Relaxed surfaces of Mn2SiGe (P21)

Miller indices refer to the conventional cell with roughly a = 4.7 Å, b = 4.7 Å, c = 4.7 Å, beta = 90.0°. A slab's termination, or an adsorbate's site, needn't be the most stable one. Unless it was free, the lattice is the bulk crystal's, which may come from another functional.

A (100) slab (6 Ge, 12 Mn and 6 Si atoms, net moment 30.3 μB), relaxed in r2SCAN:
24
Lattice="4.6552 0 0 0 4.6606 0 0 0 26.9226" pbc="T T F"
Ge 0.705 0.579 6.974
Mn 1.665 2.926 7.194
Si 3.951 2.683 8.027
Mn 2.991 0.477 8.07
Mn 0.659 4.103 9.401
Si 1.58 1.832 9.506
Ge 3.04 4.108 10.333
Mn 4.02 1.739 10.458
Mn 1.703 2.723 11.794
Ge 0.719 0.34 11.86
Si 3.924 2.628 12.74
Mn 2.974 0.405 12.835
Mn 0.646 3.985 14.088
Si 1.596 1.762 14.182
Mn 4.03 1.667 15.129
Ge 3.047 4.05 15.062
Mn 1.692 2.651 16.464
Ge 0.712 0.282 16.589
Si 3.907 2.558 17.417
Mn 2.987 0.287 17.522
Si 1.623 1.707 18.896
Mn 0.663 3.913 18.852
Mn 3.992 1.464 19.729
Ge 3.032 3.811 19.949

A (102) slab (10 Ge, 20 Mn and 10 Si atoms, net moment 53.1 μB), relaxed in r2SCAN:
40
Lattice="4.6552 0 0 0 10.4732 0 0 0 23.1886" pbc="T T F"
Ge 0.747 7.883 6.974
Mn 1.482 2.616 7.146
Ge 3.161 4.552 7.116
Si 1.783 0.191 7.327
Mn 0.795 5.419 7.344
Si 3.776 1.938 7.524
Mn 3.025 7.054 7.619
Mn 4.14 9.846 7.695
Ge 0.626 3.722 9.232
Mn 1.704 9.089 9.182
Mn 0.658 1.285 9.329
Si 1.573 6.596 9.467
Si 3.975 8.193 9.539
Mn 2.903 2.949 9.71
Ge 3.039 0.507 9.829
Mn 3.942 5.637 9.765
Mn 1.651 4.944 11.279
Ge 0.713 10.058 11.276
Mn 0.648 7.636 11.43
Si 1.557 2.37 11.563
Si 3.885 4.032 11.626
Mn 2.975 9.24 11.759
Mn 3.979 1.458 11.91
Ge 3.041 6.818 11.912
Mn 1.614 0.765 13.423
Ge 0.712 5.896 13.36
Mn 0.575 3.454 13.479
Si 1.647 8.683 13.65
Si 3.9 10.28 13.721
Mn 2.985 5.118 13.86
Ge 2.954 2.68 13.957
Mn 4.032 7.787 14.007
Mn 1.813 7.03 15.494
Mn 0.697 9.822 15.569
Si 1.449 4.465 15.665
Mn 3.123 0.984 15.844
Si 4.11 6.212 15.862
Mn 3.81 3.786 16.043
Ge 0.834 1.851 16.073
Ge 3.075 8.992 16.215

A (021) slab (10 Ge, 20 Mn and 10 Si atoms, net moment 53.2 μB), relaxed in r2SCAN with the first 10 atoms held:
40
Lattice="4.6558 0 0 0.1354 10.4182 0 0 0 23.2566" pbc="T T F"
Ge 3.056 2.001 9.87
Si 0.688 1.086 11.305
Mn 1.707 6.413 11.358
Mn 0.695 9.107 11.444
Ge 1.6 3.842 11.552
Si 3.967 5.539 11.682
Mn 2.948 0.302 11.809
Mn 4.029 2.921 11.932
Ge 3.123 8.25 11.952
Si 0.756 7.335 13.387
Ge 1.716 1.212 6.915
Si 0.734 9.397 7.147
Mn 1.737 4.103 7.204
Mn 0.731 6.964 7.273
Ge 3.101 6.162 7.449
Si 4.04 3.625 7.513
Mn 3.058 8.73 7.608
Mn 4.035 0.977 7.752
Si 0.726 5.209 9.219
Mn 1.631 0.149 9.278
Mn 0.685 2.785 9.373
Ge 1.674 7.997 9.474
Si 4.049 9.72 9.589
Mn 3.002 4.496 9.692
Mn 4.05 7.063 9.791
Mn 1.652 2.278 13.454
Mn 0.697 4.938 13.58
Si 3.927 1.35 13.74
Ge 1.68 10.125 13.682
Mn 3.023 6.585 13.895
Mn 4.042 9.2 14.036
Ge 3.08 4.149 14.15
Si 0.597 3.107 15.513
Mn 1.507 8.329 15.481
Mn 0.511 0.674 15.701
Mn 2.894 2.213 15.918
Si 3.82 7.754 16.005
Mn 4.395 5.288 16.119
Ge 2.063 5.869 16.294
Ge 3.018 10.155 16.417

A (001) slab (6 Ge, 12 Mn and 6 Si atoms, net moment 30.2 μB), relaxed in r2SCAN with the first 8 atoms held:
24
Lattice="4.6552 0 0 0 4.6558 0 0 0 26.9803" pbc="T T F"
Mn 0.648 4.164 11.8
Ge 3.047 3.191 11.898
Ge 0.719 1.736 12.794
Mn 2.975 0.762 12.892
Mn 4.022 3.152 14.172
Si 1.594 4.103 14.253
Si 3.922 0.892 15.099
Mn 1.694 1.843 15.18
Ge 2.885 3.143 7.017
Mn 0.527 4.059 7.223
Ge 0.72 1.692 7.986
Mn 2.966 0.721 8.164
Mn 3.981 3.094 9.489
Si 1.594 4.021 9.588
Si 3.945 0.82 10.381
Mn 1.682 1.766 10.497
Mn 0.656 4.23 16.478
Ge 3.038 3.25 16.609
Mn 2.994 0.836 17.548
Ge 0.711 1.808 17.461
Mn 4.002 3.225 18.95
Si 1.588 4.183 19.06
Si 4.113 0.921 19.801
Mn 1.816 1.867 19.839

A (210) slab (10 Ge, 20 Mn and 10 Si atoms, net moment 53.4 μB), relaxed in r2SCAN with the first 11 atoms held:
40
Lattice="4.6606 0 0 -0.0676 10.4095 0 0 0 23.2551" pbc="T T F"
Si 1.83 0.977 9.869
Mn 2.723 6.067 9.866
Ge 4.122 0.07 11.304
Mn 0.42 5.39 11.375
Mn 3.97 8.025 11.441
Ge 0.336 2.808 11.576
Si 2.628 4.5 11.711
Mn 1.667 9.639 11.805
Mn 2.723 1.903 11.948
Si 1.762 7.222 11.951
Ge 4.054 6.315 13.386
Ge 4.122 8.41 6.902
Ge 0.518 0.46 7.077
Mn 0.451 3.151 7.171
Mn 4.1 5.907 7.241
Si 2.722 2.59 7.527
Mn 1.773 7.586 7.608
Si 1.803 5.116 7.706
Mn 2.773 10.293 7.819
Ge 4.094 4.193 9.23
Mn 0.406 9.546 9.249
Mn 4.101 1.721 9.33
Ge 0.341 6.999 9.487
Si 2.651 8.664 9.622
Mn 1.715 3.401 9.72
Mn 0.398 1.28 13.515
Mn 4.045 3.86 13.599
Ge 0.26 9.091 13.689
Si 2.647 0.346 13.773
Mn 1.67 5.532 13.889
Mn 2.612 8.173 14.014
Si 1.792 3.121 14.106
Mn 0.05 7.315 15.559
Ge 4.013 2.113 15.739
Mn 3.83 10.024 15.679
Mn 1.65 1.216 15.962
Si 2.353 6.777 16.046
Mn 2.984 4.299 16.089
Si 1.551 9.164 16.13
Ge 0.661 4.809 16.241

A (110) slab (8 Ge, 16 Mn and 8 Si atoms, net moment 40.6 μB), relaxed in r2SCAN with the first 12 atoms held:
32
Lattice="4.6606 0 0 -0.0676 6.5835 0 0 0 27.0403" pbc="T T F"
Mn 2.723 4.207 11.07
Mn 1.734 1.626 11.78
Mn 3.97 6.563 11.946
Mn 0.42 4.042 12.716
Si 1.762 5.963 12.684
Si 2.628 3.304 13.317
Ge 0.336 1.657 13.724
Ge 4.054 5.556 14.331
Mn 2.723 0.916 14.362
Mn 1.667 4.918 15.072
Mn 3.97 3.272 15.238
Si 1.762 2.671 15.975
Ge 0.456 1.226 6.924
Ge 4.115 5.473 7.478
Mn 2.771 0.94 7.807
Mn 4.161 3.211 8.546
Mn 1.747 4.969 8.455
Si 1.872 2.682 9.303
Mn 0.444 0.724 9.448
Si 2.692 0.001 10.048
Ge 0.329 4.954 10.415
Ge 4.126 2.274 11.042
Mn 0.383 0.782 16.019
Si 2.628 0.033 16.601
Ge 0.255 4.973 17.008
Mn 2.625 4.255 17.563
Ge 4.089 2.254 17.838
Mn 1.724 1.729 18.403
Mn 3.864 6.485 18.613
Mn 0.378 4.033 19.342
Si 1.568 6.13 19.334
Si 2.724 4.169 20.012

A (011) slab (8 Ge, 16 Mn and 8 Si atoms, net moment 40.3 μB), relaxed in r2SCAN with the first 12 atoms held:
32
Lattice="4.6558 0 0 0.0677 6.587 0 0 0 27.0414" pbc="T T F"
Mn 3.961 1.71 11.085
Si 0.688 6.357 11.07
Mn 2.948 5.772 11.796
Mn 0.559 4.127 11.961
Mn 1.572 1.544 12.731
Ge 2.988 3.474 12.713
Si 3.832 0.817 13.314
Ge 1.532 5.753 13.727
Si 0.621 3.06 14.364
Mn 3.961 5 14.379
Mn 2.881 2.476 15.09
Mn 0.492 0.83 15.254
Ge 1.707 5.018 6.911
Si 0.619 2.951 7.755
Mn 4.026 4.989 7.78
Mn 2.933 2.563 8.456
Mn 0.684 0.709 8.602
Ge 3.053 0.202 9.249
Mn 1.626 4.829 9.487
Si 3.9 4.11 10.042
Ge 1.549 2.458 10.442
Ge 2.918 0.161 16.012
Mn 1.539 4.851 16.025
Si 3.817 4.113 16.616
Ge 1.457 2.491 17.019
Mn 3.838 1.761 17.592
Si 0.623 6.324 17.779
Mn 2.917 5.782 18.48
Mn 0.467 4.06 18.626
Mn 1.473 1.458 19.288
Ge 2.86 3.533 19.593
Si 3.813 1.23 19.962

A (10-1) slab (8 Ge, 16 Mn and 8 Si atoms, net moment 40.4 μB), relaxed in r2SCAN:
32
Lattice="4.6552 0 0 0 6.5397 0 0 0 27.1418" pbc="T T F"
Ge 0.676 2.996 6.924
Si 1.668 5.179 7.686
Mn 3.009 3.139 7.767
Mn 4.031 5.68 8.418
Mn 1.617 0.896 8.61
Si 3.896 1.41 9.314
Mn 0.67 3.347 9.471
Ge 3.049 4.096 10.055
Ge 0.721 5.743 10.453
Si 1.594 1.833 11.063
Mn 2.992 6.502 11.081
Mn 4.009 2.436 11.768
Mn 1.694 4.091 12.038
Mn 0.654 0.047 12.742
Si 3.929 4.689 12.752
Ge 3.048 0.793 13.373
Ge 0.72 2.46 13.768
Mn 2.982 3.205 14.4
Si 1.602 5.104 14.39
Mn 4.021 5.702 15.104
Mn 1.682 0.816 15.374
Si 3.922 1.419 16.079
Mn 0.664 3.291 16.061
Ge 3.048 4.049 16.689
Ge 0.722 5.696 17.087
Mn 2.998 6.445 17.671
Si 1.568 1.843 17.828
Mn 3.945 2.357 18.532
Mn 1.703 4.113 18.724
Mn 0.682 0.114 19.374
Si 3.995 4.614 19.456
Ge 3.004 0.257 20.217

A (010) slab (6 Ge, 12 Mn and 6 Si atoms, net moment 30.1 μB), relaxed in r2SCAN with the first 8 atoms held:
24
Lattice="4.6558 0 0 0.0677 4.6601 0 0 0 26.9647" pbc="T T F"
Mn 4.097 4.114 11.795
Ge 1.6 0.448 11.866
Si 3.967 1.907 12.741
Mn 1.707 2.834 12.842
Mn 0.627 0.546 14.123
Ge 3.123 4.212 14.194
Si 0.756 2.753 15.069
Mn 3.016 1.826 15.169
Ge 1.767 0.482 6.958
Mn 4.196 4.19 7.151
Si 3.975 1.914 8.044
Mn 1.715 2.825 8.089
Mn 0.675 0.533 9.432
Ge 3.117 4.235 9.528
Si 0.746 2.762 10.364
Mn 3.024 1.837 10.51
Mn 4.074 4.128 16.506
Ge 1.623 0.447 16.581
Si 3.962 1.902 17.396
Mn 1.688 2.827 17.461
Mn 0.613 0.51 18.839
Ge 3.093 4.184 19.137
Mn 2.832 1.841 19.732
Si 0.538 2.748 19.666

A (10-2) slab (10 Ge, 20 Mn and 10 Si atoms, net moment 53.3 μB), relaxed in r2SCAN:
40
Lattice="4.6552 0 0 0 10.3521 0 0 0 23.3542" pbc="T T F"
Ge 0.686 9.548 6.982
Si 1.697 1.488 7.127
Mn 0.558 6.658 7.196
Mn 1.706 3.938 7.3
Ge 2.894 7.184 7.256
Mn 4.035 2.233 7.588
Si 3.995 4.688 7.794
Mn 3.02 9.89 7.808
Si 1.623 5.681 9.218
Mn 0.655 0.332 9.282
Mn 1.674 8.112 9.373
Ge 0.712 2.921 9.529
Ge 3.034 1.239 9.643
Mn 4.008 6.439 9.687
Mn 2.989 3.865 9.861
Si 3.94 8.858 9.904
Si 1.601 9.792 11.315
Mn 0.666 4.464 11.411
Mn 1.694 1.872 11.557
Ge 0.728 7.072 11.597
Mn 4.022 0.248 11.797
Ge 3.056 5.4 11.757
Mn 2.994 8.008 11.943
Si 3.929 2.68 12.039
Si 1.613 3.614 13.45
Mn 0.661 8.607 13.493
Ge 0.706 0.881 13.711
Mn 1.681 6.034 13.667
Ge 3.04 9.551 13.825
Mn 4.002 4.361 13.981
Mn 2.983 1.788 14.073
Si 3.951 6.791 14.136
Mn 0.692 2.582 15.546
Si 1.667 7.784 15.56
Mn 1.708 10.239 15.766
Ge 0.566 5.288 16.099
Mn 4.034 8.535 16.054
Si 4.024 0.632 16.227
Mn 2.886 5.814 16.158
Ge 3.014 2.924 16.372

A (101) slab (8 Ge, 16 Mn and 8 Si atoms, net moment 40.6 μB), relaxed in r2SCAN:
32
Lattice="4.6552 0 0 0 6.6354 0 0 0 26.9466" pbc="T T F"
Si 1.684 0.23 7.055
Ge 0.651 4.652 7.474
Mn 4.003 0.086 7.782
Mn 0.742 2.412 8.513
Mn 2.927 4.245 8.458
Ge 3.094 1.896 9.188
Mn 1.65 6.474 9.462
Si 3.932 5.739 10.025
Si 1.57 4.159 10.413
Ge 0.733 1.474 11.023
Mn 3.99 3.405 11.016
Mn 2.996 0.847 11.733
Mn 0.649 5.813 11.927
Ge 3.039 5.189 12.631
Mn 1.684 3.214 12.659
Si 3.92 2.48 13.273
Si 1.592 0.855 13.674
Mn 4.011 0.121 14.288
Ge 0.712 4.781 14.316
Mn 2.976 4.157 15.02
Mn 0.669 2.488 15.214
Ge 3.06 1.861 15.924
Mn 1.662 6.565 15.93
Si 3.898 5.811 16.534
Si 1.605 4.231 16.922
Mn 3.978 3.496 17.485
Ge 0.767 1.439 17.758
Mn 3.069 0.923 18.434
Mn 0.599 5.725 18.489
Mn 1.676 3.248 19.165
Ge 2.978 5.318 19.472
Si 4.012 3.105 19.892
